Relaxed structures from a DFT study of a free-standing (010) film of 5 cation layers cut from polar orthorhombic (Pmn21) HfO2; indexed on a 3.4 × 5.1 × 3.8 Å cell, bare

They can include metastable forms, forms that only their symmetry keeps from distorting, and reference structures, such as a clean host or a free molecule. Many lattices were held, and may come from another functional. Learned potentials proposed many of the starting structures, and made any amorphous part.

A film (10 Hf and 20 O atoms), relaxed in r2SCAN+rVV10:
30
Lattice="5.0933 0 0 -0.5388 5.0648 0 0 0 26.3" pbc="T T F"
O 1.175 1.224 7.012
O 3.452 3.756 7.012
Hf 2.31 2.493 8.031
Hf -0.506 5.026 8.031
O 3.718 1.227 8.865
O 0.902 3.76 8.865
O 1.152 1.245 9.627
O 3.429 3.778 9.627
Hf -0.23 2.488 10.492
Hf 2.047 5.021 10.492
O 3.319 1.587 11.465
O 0.503 4.119 11.465
O 0.763 1.595 12.224
O 3.04 4.127 12.224
Hf 2.325 2.481 13.198
Hf -0.491 5.013 13.198
O 3.709 1.236 14.097
O 0.893 3.768 14.097
O 1.202 1.2 14.758
O 3.479 3.732 14.758
Hf -0.223 2.482 15.641
Hf 2.054 5.014 15.641
O 4.08 0.902 16.622
O 1.264 3.434 16.622
O 1.797 0.665 17.549
O 4.074 3.198 17.549
Hf 3.239 1.658 18.49
Hf 0.423 4.191 18.49
O 4.595 0.439 19.288
O 1.779 2.971 19.288
